Relaxed structures: P63mc MoN(10-10) on P-6m2 WC(10-10)

1 cell of MoN(10-10) on 4 of WC(10-10), with [0001] along [0001]; the film is strained by +1.3% and +0.5% in the plane and −0.7% along its normal. The learned potential PET-MAD placed the film on the substrate, for up to three pairs of terminations. DFT then relaxed up to 6 Å on each side of the interface, with the rest of the substrate held and the rest of the film rigid, and the same atoms of each slab alone.

The interface (20 C, 24 Mo, 24 N and 20 W atoms), relaxed in r2SCAN+rVV10:
88
Lattice="5.6658 0 0 0 5.8098 0 0 0 40.32" pbc="T T F"
W 2.83 0 7.296
W 5.663 0 7.296
W 2.83 2.905 7.296
W 5.663 2.905 7.296
C 1.413 1.452 8.023
C 4.246 1.452 8.023
C 1.413 4.357 8.023
C 4.246 4.357 8.023
W 2.831 1.453 9.727
W 5.664 1.453 9.727
W 2.831 4.357 9.727
W 5.664 4.357 9.727
C 1.411 0 10.583
C 4.244 0 10.583
C 1.411 2.905 10.583
C 4.244 2.905 10.583
W 0 0 12.257
W 2.833 0 12.257
W 0 2.905 12.257
W 2.833 2.905 12.257
C 1.416 1.453 13.096
C 4.249 1.453 13.096
C 1.416 4.357 13.096
C 4.249 4.357 13.096
W 2.833 1.452 14.784
W 5.663 1.453 14.755
W 2.833 4.357 14.785
W 5.663 4.357 14.755
C 1.431 0.001 15.582
C 4.236 0 15.628
C 1.43 2.904 15.583
C 4.235 2.904 15.629
W 5.651 0.002 17.235
W 5.646 2.902 17.238
W 2.822 2.905 17.366
W 2.825 5.808 17.366
C 1.333 1.453 17.826
C 1.331 4.355 17.814
C 4.365 1.446 18.244
C 4.374 4.365 18.238
N 2.296 2.915 19.498
N 2.236 5.796 19.503
Mo 0.651 1.453 19.744
Mo 0.613 4.351 19.715
Mo 3.525 1.429 20.292
Mo 3.545 4.436 20.289
N 5.075 2.9 20.845
N 5.12 5.803 20.853
N 1.96 1.444 21.768
N 2.155 4.349 21.809
Mo 3.57 0.053 22.496
Mo 3.564 2.815 22.514
Mo 0.72 3.065 22.604
Mo 0.724 5.682 22.632
N 5.052 1.435 23.364
N 4.846 4.352 23.384
N 2.11 2.895 24.203
N 2.211 5.803 24.21
Mo 3.554 1.522 24.91
Mo 0.711 4.428 24.909
Mo 3.544 4.267 25.146
Mo 0.721 1.367 25.15
N 5.029 2.903 25.836
N 4.918 5.795 25.836
N 2.27 1.436 26.677
N 2.014 4.341 26.688
Mo 0.721 0.14 27.481
Mo 0.751 2.746 27.509
Mo 3.584 3.048 27.48
Mo 3.554 5.652 27.509
N 4.861 1.448 28.323
N 5.098 4.353 28.325
N 2.199 2.895 29.165
N 2.095 5.803 29.166
Mo 3.557 4.422 29.947
Mo 3.516 1.377 30.038
Mo 0.742 1.515 29.951
Mo 0.783 4.279 30.041
N 4.932 2.896 30.731
N 5.031 5.799 30.731
N 2.11 1.431 31.834
N 2.185 4.335 31.828
Mo 3.646 0.038 32.272
Mo 3.674 2.804 32.303
Mo 0.651 2.946 32.275
Mo 0.627 5.713 32.303
N 5.018 1.426 33.029
N 4.939 4.331 33.03

The strained slab of P63mc MoN(10-10) alone (24 Mo and 24 N atoms), relaxed in r2SCAN+rVV10:
48
Lattice="5.6658 0 0 0 5.8098 0 0 0 26.88" pbc="T T F"
N 2.179 2.897 6.675
N 2.054 5.802 6.675
Mo 3.483 1.367 7.44
Mo 0.799 1.619 7.379
Mo 0.751 4.274 7.441
Mo 3.435 4.523 7.38
N 5.031 0.007 7.944
N 4.868 2.912 7.941
N 2.036 1.359 8.982
N 2.198 4.264 8.982
Mo 3.547 2.742 9.735
Mo 0.686 2.901 9.681
Mo 0.687 5.647 9.737
Mo 3.548 5.807 9.681
N 5.051 1.369 10.55
N 4.848 4.273 10.548
N 2.057 2.87 11.384
N 2.177 5.776 11.385
Mo 3.535 1.498 12.092
Mo 0.692 4.404 12.091
Mo 0.702 1.343 12.331
Mo 3.525 4.243 12.327
N 5.009 2.879 13.018
N 4.898 5.771 13.017
N 2.25 1.412 13.859
N 1.994 4.317 13.87
Mo 0.701 0.116 14.662
Mo 0.732 2.722 14.691
Mo 3.564 3.024 14.662
Mo 3.534 5.628 14.691
N 4.841 1.424 15.505
N 5.078 4.329 15.506
N 2.179 2.871 16.346
N 2.076 5.779 16.347
Mo 0.723 1.491 17.132
Mo 3.537 4.398 17.129
Mo 3.497 1.353 17.219
Mo 0.764 4.255 17.223
N 4.912 2.872 17.912
N 5.012 5.775 17.912
N 2.09 1.407 19.015
N 2.165 4.311 19.009
Mo 3.626 0.014 19.453
Mo 3.654 2.78 19.484
Mo 0.631 2.921 19.456
Mo 0.607 5.689 19.485
N 4.999 1.402 20.21
N 4.919 4.307 20.211

The interface (20 C, 24 Mo, 24 N and 20 W atoms), relaxed in r2SCAN+rVV10:
88
Lattice="5.6658 0 0 0 5.8098 0 0 0 40.32" pbc="T T F"
W 2.83 0 7.297
W 5.663 0 7.297
W 2.83 2.905 7.297
W 5.663 2.905 7.297
C 1.413 1.452 8.023
C 4.246 1.452 8.023
C 1.413 4.357 8.023
C 4.246 4.357 8.023
W 2.831 1.453 9.728
W 5.664 1.453 9.728
W 2.831 4.357 9.728
W 5.664 4.357 9.728
C 1.411 0 10.584
C 4.244 0 10.584
C 1.411 2.905 10.584
C 4.244 2.905 10.584
W 0 0 12.258
W 2.833 0 12.258
W 0 2.905 12.258
W 2.833 2.905 12.258
C 1.416 1.453 13.097
C 4.249 1.453 13.097
C 1.416 4.357 13.097
C 4.249 4.357 13.097
W 2.835 1.452 14.756
W 5.665 1.453 14.785
W 2.835 4.358 14.755
W 5.665 4.357 14.784
C 1.401 2.906 15.582
C 4.261 2.905 15.629
C 1.403 5.809 15.583
C 4.263 5.809 15.63
W 2.847 2.908 17.237
W 2.853 5.808 17.24
W 0.011 0.001 17.365
W 0.008 2.904 17.365
C 1.5 1.451 17.813
C 1.5 4.359 17.829
C 4.12 1.461 18.244
C 4.134 4.348 18.245
N 0.529 0.011 19.487
N 0.591 2.888 19.496
Mo 2.21 1.445 19.714
Mo 2.169 4.361 19.75
Mo 4.949 1.516 20.3
Mo 4.959 4.317 20.288
N 3.416 0 20.846
N 3.374 2.901 20.85
N 0.712 1.455 21.793
N 0.847 4.368 21.771
Mo 4.935 2.963 22.464
Mo 4.938 5.755 22.541
Mo 2.109 0.13 22.59
Mo 2.098 2.818 22.681
N 3.613 1.471 23.383
N 3.5 4.347 23.363
N 0.561 2.89 24.215
N 0.754 5.794 24.191
Mo 4.955 1.287 25.039
Mo 2.122 1.589 25.01
Mo 2.092 4.194 25.039
Mo 4.925 4.491 25.01
N 3.641 2.898 25.841
N 3.384 5.803 25.83
N 0.729 1.432 26.682
N 0.626 4.349 26.683
Mo 4.915 0.065 27.37
Mo 2.093 2.968 27.371
Mo 4.925 2.813 27.611
Mo 2.083 5.713 27.607
N 3.45 1.433 28.319
N 3.561 4.338 28.32
N 0.778 2.874 29.158
N 0.567 5.78 29.16
Mo 2.051 1.318 29.988
Mo 4.943 1.529 29.963
Mo 4.964 4.221 29.991
Mo 2.071 4.435 29.963
N 3.418 2.875 30.729
N 3.596 5.779 30.73
N 0.646 1.414 31.844
N 0.699 4.319 31.84
Mo 4.864 2.905 32.237
Mo 2.148 5.808 32.234
Mo 2.223 2.804 32.34
Mo 4.793 5.714 32.341
N 3.533 1.401 33.027
N 3.478 4.307 33.027

The strained slab of P63mc MoN(10-10) alone (24 Mo and 24 N atoms), relaxed in r2SCAN+rVV10:
48
Lattice="5.6658 0 0 0 5.8098 0 0 0 26.88" pbc="T T F"
N 0.786 2.868 6.673
N 0.693 5.773 6.673
Mo 2.083 1.31 7.433
Mo 5.071 1.559 7.421
Mo 5.061 4.214 7.433
Mo 2.072 4.464 7.421
N 3.492 2.876 7.911
N 3.652 5.781 7.909
N 0.715 1.395 8.983
N 0.763 4.3 8.983
Mo 4.976 2.885 9.673
Mo 2.167 5.79 9.672
Mo 2.175 2.819 9.756
Mo 4.968 5.724 9.755
N 3.601 1.396 10.55
N 3.543 4.298 10.55
N 0.622 2.864 11.383
N 0.855 5.769 11.379
Mo 5.008 1.267 12.222
Mo 2.175 1.569 12.193
Mo 2.144 4.173 12.222
Mo 4.977 4.471 12.193
N 3.694 2.877 13.025
N 3.436 5.783 13.013
N 0.781 1.411 13.866
N 0.679 4.329 13.866
Mo 4.968 0.044 14.553
Mo 2.145 2.947 14.555
Mo 4.978 2.792 14.794
Mo 2.135 5.693 14.79
N 3.502 1.412 15.502
N 3.614 4.317 15.503
N 0.831 2.854 16.341
N 0.619 5.759 16.343
Mo 4.995 1.509 17.146
Mo 2.123 4.415 17.146
Mo 2.104 1.298 17.171
Mo 5.017 4.201 17.174
N 3.47 2.855 17.912
N 3.648 5.759 17.913
N 0.699 1.393 19.027
N 0.751 4.298 19.023
Mo 4.916 2.885 19.42
Mo 2.2 5.788 19.417
Mo 2.275 2.784 19.523
Mo 4.845 5.694 19.524
N 3.586 1.381 20.21
N 3.53 4.287 20.21
